Relaxed structures: SrCuBiS3

One point defect at a time was put into SrCuBiS3: S vacancy (6-fold site); Cu-on-Sr antisite; Bi vacancy. The perfect cell has 36 atoms. Its lattice was held, and the atoms relaxed.

SrCuBiS3 (Cmcm), relaxed in r2SCAN+rVV10:
{"group": "Cmcm", "cell": {"a": 3.977, "b": 12.913, "c": 10.425}, "sites": [["Bi", "4a", 0, 0, 0], ["Cu", "4c", 0, 0.4689, 0.75], ["S", "4c", 0, 0.076, 0.75], ["S", "8f", 0, 0.3573, 0.5709], ["Sr", "4c", 0, 0.2517, 0.25]]}

A neutral S vacancy (6-fold site) in SrCuBiS3 (Cmcm), 36-atom cell, relaxed in r2SCAN:
{"group": "Amm2", "cell": {"a": 10.488, "b": 11.981, "c": 13.013}, "sites": [["Bi", "4c", 0.2135, 0, 0.3262], ["Bi", "8f", 0.2542, 0.1675, 0.8323], ["Cu", "2a", 0, 0, 0.8678], ["Cu", "2b", 0.5, 0, 0.8043], ["Cu", "4d", 0, 0.1719, 0.3697], ["Cu", "4e", 0.5, 0.1611, 0.3015], ["S", "2b", 0.5, 0, 0.403], ["S", "4c", 0.1753, 0, 0.9796], ["S", "4c", 0.321, 0, 0.6935], ["S", "4d", 0, 0.1688, 0.7593], ["S", "4e", 0.5, 0.1648, 0.9113], ["S", "8f", 0.1762, 0.162, 0.4732], ["S", "8f", 0.3196, 0.1722, 0.1911], ["Sr", "2a", 0, 0, 0.589], ["Sr", "2b", 0.5, 0, 0.0894], ["Sr", "4d", 0, 0.1686, 0.0843], ["Sr", "4e", 0.5, 0.1627, 0.5757]]}

A neutral S vacancy (6-fold site) in SrCuBiS3 (Cmcm), 36-atom cell, relaxed in PBEsol:
{"group": "Amm2", "cell": {"a": 10.401, "b": 11.84, "c": 12.789}, "sites": [["Bi", "4c", 0.2144, 0, 0.3243], ["Bi", "8f", 0.2534, 0.1672, 0.8332], ["Cu", "2a", 0, 0, 0.8673], ["Cu", "2b", 0.5, 0, 0.8035], ["Cu", "4d", 0, 0.1749, 0.3708], ["Cu", "4e", 0.5, 0.1667, 0.3018], ["S", "2b", 0.5, 0, 0.3997], ["S", "4c", 0.1755, 0, 0.9818], ["S", "4c", 0.321, 0, 0.6907], ["S", "4d", 0, 0.1675, 0.7595], ["S", "4e", 0.5, 0.1647, 0.9113], ["S", "8f", 0.1769, 0.1623, 0.4756], ["S", "8f", 0.3192, 0.1714, 0.1888], ["Sr", "2a", 0, 0, 0.5876], ["Sr", "2b", 0.5, 0, 0.0909], ["Sr", "4d", 0, 0.1682, 0.0859], ["Sr", "4e", 0.5, 0.1622, 0.5754]]}

A neutral S vacancy (6-fold site) in SrCuBiS3 (Cmcm), 36-atom cell, relaxed in r2SCAN+rVV10:
{"group": "Amm2", "cell": {"a": 10.425, "b": 11.931, "c": 12.913}, "sites": [["Bi", "4c", 0.2136, 0, 0.3255], ["Bi", "8f", 0.2539, 0.1674, 0.8327], ["Cu", "2a", 0, 0, 0.8685], ["Cu", "2b", 0.5, 0, 0.8033], ["Cu", "4d", 0, 0.1714, 0.3705], ["Cu", "4e", 0.5, 0.1627, 0.3006], ["S", "2b", 0.5, 0, 0.4012], ["S", "4c", 0.1765, 0, 0.9812], ["S", "4c", 0.3199, 0, 0.6918], ["S", "4d", 0, 0.1685, 0.76], ["S", "4e", 0.5, 0.1647, 0.9111], ["S", "8f", 0.1775, 0.162, 0.4746], ["S", "8f", 0.3184, 0.1722, 0.1894], ["Sr", "2a", 0, 0, 0.5895], ["Sr", "2b", 0.5, 0, 0.0892], ["Sr", "4d", 0, 0.1683, 0.0859], ["Sr", "4e", 0.5, 0.1624, 0.5752]]}

A neutral Cu-on-Sr antisite in SrCuBiS3 (Cmcm), 36-atom cell, spin-polarized, relaxed in r2SCAN:
{"group": "Amm2", "cell": {"a": 10.488, "b": 11.981, "c": 13.013}, "sites": [["Bi", "4c", 0.2494, 0, 0.3287], ["Bi", "8f", 0.246, 0.1649, 0.8364], ["Cu", "2a", 0, 0, 0.4898], ["Cu", "2a", 0, 0, 0.8696], ["Cu", "2b", 0.5, 0, 0.8129], ["Cu", "4d", 0, 0.1806, 0.3607], ["Cu", "4e", 0.5, 0.1685, 0.3056], ["S", "2a", 0, 0, 0.2492], ["S", "2b", 0.5, 0, 0.4095], ["S", "4c", 0.1782, 0, 0.9803], ["S", "4c", 0.3227, 0, 0.7041], ["S", "4d", 0, 0.1624, 0.7599], ["S", "4e", 0.5, 0.1698, 0.9158], ["S", "8f", 0.1639, 0.1462, 0.4782], ["S", "8f", 0.3224, 0.1729, 0.1926], ["Sr", "2b", 0.5, 0, 0.0837], ["Sr", "4d", 0, 0.176, 0.0872], ["Sr", "4e", 0.5, 0.1643, 0.5862]]}

A neutral Cu-on-Sr antisite in SrCuBiS3 (Cmcm), 36-atom cell, spin-polarized, relaxed in PBEsol:
{"group": "Amm2", "cell": {"a": 10.401, "b": 11.84, "c": 12.789}, "sites": [["Bi", "4c", 0.2503, 0, 0.3276], ["Bi", "8f", 0.2456, 0.166, 0.8382], ["Cu", "2a", 0, 0, 0.4879], ["Cu", "2a", 0, 0, 0.8706], ["Cu", "2b", 0.5, 0, 0.8128], ["Cu", "4d", 0, 0.1766, 0.3579], ["Cu", "4e", 0.5, 0.1687, 0.3054], ["S", "2a", 0, 0, 0.2489], ["S", "2b", 0.5, 0, 0.409], ["S", "4c", 0.1783, 0, 0.9837], ["S", "4c", 0.322, 0, 0.7023], ["S", "4d", 0, 0.1617, 0.7595], ["S", "4e", 0.5, 0.17, 0.9159], ["S", "8f", 0.1638, 0.1463, 0.4802], ["S", "8f", 0.3223, 0.1727, 0.1903], ["Sr", "2b", 0.5, 0, 0.0838], ["Sr", "4d", 0, 0.1764, 0.0865], ["Sr", "4e", 0.5, 0.1634, 0.5873]]}

A neutral Cu-on-Sr antisite in SrCuBiS3 (Cmcm), 36-atom cell, spin-polarized, relaxed in r2SCAN+rVV10:
{"group": "Amm2", "cell": {"a": 10.425, "b": 11.931, "c": 12.913}, "sites": [["Bi", "4c", 0.2496, 0, 0.3285], ["Bi", "8f", 0.2459, 0.1652, 0.8367], ["Cu", "2a", 0, 0, 0.4927], ["Cu", "2a", 0, 0, 0.8701], ["Cu", "2b", 0.5, 0, 0.8119], ["Cu", "4d", 0, 0.1791, 0.3605], ["Cu", "4e", 0.5, 0.1685, 0.3047], ["S", "2a", 0, 0, 0.2498], ["S", "2b", 0.5, 0, 0.4091], ["S", "4c", 0.1792, 0, 0.9819], ["S", "4c", 0.3213, 0, 0.7025], ["S", "4d", 0, 0.162, 0.7595], ["S", "4e", 0.5, 0.1699, 0.9153], ["S", "8f", 0.1649, 0.1465, 0.48], ["S", "8f", 0.3212, 0.1726, 0.191], ["Sr", "2b", 0.5, 0, 0.0832], ["Sr", "4d", 0, 0.1758, 0.0872], ["Sr", "4e", 0.5, 0.1638, 0.5859]]}

A neutral Bi vacancy in SrCuBiS3 (Cmcm), 36-atom cell, spin-polarized, relaxed in r2SCAN:
{"group": "C2/m", "cell": {"a": 13.013, "b": 11.981, "c": 10.488, "beta": 90.0}, "sites": [["Bi", "2c", 0, 0, 0.5], ["Bi", "4g", 0, 0.3274, 0], ["Bi", "4h", 0, 0.3352, 0.5], ["Cu", "4i", 0.0296, 0.5, 0.2483], ["Cu", "8j", 0.0304, 0.1496, 0.233], ["S", "4i", 0.0742, 0, 0.7517], ["S", "4i", 0.1404, 0.5, 0.4253], ["S", "4i", 0.1425, 0.5, 0.0706], ["S", "8j", 0.0766, 0.3339, 0.7498], ["S", "8j", 0.1367, 0.1653, 0.412], ["S", "8j", 0.142, 0.1743, 0.0707], ["Sr", "4i", 0.2488, 0.5, 0.7817], ["Sr", "8j", 0.2476, 0.165, 0.7631]]}

A neutral Bi vacancy in SrCuBiS3 (Cmcm), 36-atom cell, spin-polarized, relaxed in PBEsol (doubtful):
{"group": "C2/m", "cell": {"a": 12.789, "b": 11.84, "c": 10.401, "beta": 90.0}, "sites": [["Bi", "2c", 0, 0, 0.5], ["Bi", "4g", 0, 0.3264, 0], ["Bi", "4h", 0, 0.3342, 0.5], ["Cu", "4i", 0.0322, 0.5, 0.2472], ["Cu", "8j", 0.0325, 0.1628, 0.2369], ["S", "4i", 0.0609, 0, 0.7584], ["S", "4i", 0.1444, 0.5, 0.0694], ["S", "4i", 0.1449, 0.5, 0.4245], ["S", "8j", 0.0743, 0.3343, 0.7493], ["S", "8j", 0.1412, 0.1673, 0.4214], ["S", "8j", 0.1483, 0.1752, 0.0701], ["Sr", "4i", 0.2464, 0, 0.2288], ["Sr", "8j", 0.2426, 0.1631, 0.7614]]}

A neutral Bi vacancy in SrCuBiS3 (Cmcm), 36-atom cell, spin-polarized, relaxed in r2SCAN+rVV10:
{"group": "C2/m", "cell": {"a": 12.913, "b": 11.931, "c": 10.425, "beta": 90.0}, "sites": [["Bi", "2c", 0, 0, 0.5], ["Bi", "4g", 0, 0.3255, 0], ["Bi", "4h", 0, 0.3341, 0.5], ["Cu", "4i", 0.0321, 0.5, 0.2471], ["Cu", "8j", 0.0334, 0.1569, 0.2364], ["S", "4i", 0.0648, 0, 0.7579], ["S", "4i", 0.1429, 0.5, 0.0687], ["S", "4i", 0.1431, 0.5, 0.4255], ["S", "8j", 0.0747, 0.3338, 0.7494], ["S", "8j", 0.1402, 0.1669, 0.4209], ["S", "8j", 0.1455, 0.1735, 0.0687], ["Sr", "4i", 0.2495, 0, 0.2267], ["Sr", "8j", 0.2442, 0.1639, 0.7625]]}
